Relaxed crystal structures

Cu3Mg(OH)6Cl2 (P-3m1), relaxed in r2SCAN+U:
{"group": "P-3m1", "cell": {"a": 6.241, "c": 5.755}, "sites": [["Cu", "3e", 0.5, 0, 0], ["Mg", "1a", 0, 0, 0], ["O", "6i", 0.1755, 0.8245, 0.157], ["H", "6i", 0.1994, 0.8006, 0.3197], ["Cl", "2d", "1/3", "2/3", 0.6325]]}

Cu3Mg(OH)6Cl2 (R-3m), relaxed in r2SCAN+U:
{"group": "R-3m", "cell": {"a": 6.855, "c": 13.877}, "sites": [["Cu", "9d", 0.5, 0, 0.5], ["Mg", "3a", 0, 0, 0], ["O", "18h", 0.1267, 0.2534, 0.1044], ["H", "18h", 0.2027, 0.4054, 0.0781], ["Cl", "6c", 0, 0, 0.3077]]}
